Relaxed point defects in MnFe4Si3 (Im-3m)

Each is one defect in a periodic cell, named by the atoms that it adds and removes. Nearby atoms may have rearranged, and its site needn't be the most stable one. Unless it was free, the lattice is the bulk crystal's, which may come from another functional.

One Fe vacancy (Fe31Mn8Si24, net moment 22 μB), relaxed in r2SCAN:
63
Lattice="5.4966 5.4966 -5.4966 5.4966 5.4966 5.4966 5.4966 -5.4966 5.4966" pbc="T T T"
Mn 2.752 2.752 -2.753
Si 5.538 5.538 -2.792
Si 5.49 2.748 -2.744
Fe 4.111 1.374 -1.362
Fe 6.867 1.377 -1.374
Fe 4.122 4.122 -1.374
Fe 6.871 4.134 -1.386
Fe 6.868 6.868 -1.345
Si 2.705 0.041 0.041
Si 2.707 2.707 0.043
Si 5.497 2.755 -0.004
Si 8.244 2.752 -0.007
Mn 5.493 5.493 0.005
Si 8.252 5.492 0.001
Si 8.247 8.247 0.002
Mn 0.08 0.08 0.08
Fe 4.111 -1.362 1.374
Fe 6.867 -1.374 1.377
Fe 4.152 1.371 1.371
Fe 6.871 1.374 1.374
Fe 9.59 1.377 1.377
Fe 4.121 4.121 1.378
Fe 6.874 4.122 1.371
Fe 9.631 4.111 1.374
Fe 6.871 6.871 1.374
Fe 9.619 6.867 1.377
Fe 9.621 9.621 1.371
Si 5.49 -2.744 2.748
Si 2.707 0.043 2.707
Mn 2.668 2.668 2.668
Si 11.036 2.707 2.707
Si 5.494 5.494 2.746
Si 8.249 5.49 2.748
Mn 2.752 -2.753 2.752
Si 5.497 -0.004 2.755
Si 8.244 -0.007 2.752
Si 5.499 2.751 2.751
Mn 8.24 2.752 2.752
Si 10.989 5.497 2.755
Fe 4.122 -1.374 4.122
Fe 6.871 -1.386 4.134
Fe 4.121 1.378 4.121
Fe 6.874 1.371 4.122
Fe 9.631 1.374 4.111
Fe 4.122 4.122 4.122
Fe 6.867 4.124 4.124
Fe 9.619 4.122 4.122
Fe 12.371 4.121 4.121
Fe 6.873 6.873 4.093
Si 5.538 -2.792 5.538
Mn 5.493 0.005 5.493
Si 8.252 0.001 5.492
Si 5.494 2.746 5.494
Si 8.249 2.748 5.49
Si 10.989 2.755 5.497
Mn 10.998 5.493 5.493
Si 13.74 5.494 5.494
Fe 6.868 -1.345 6.868
Fe 6.871 1.374 6.871
Fe 9.619 1.377 6.867
Fe 6.873 4.093 6.873
Si 8.247 0.002 8.247
Fe 9.621 1.371 9.621
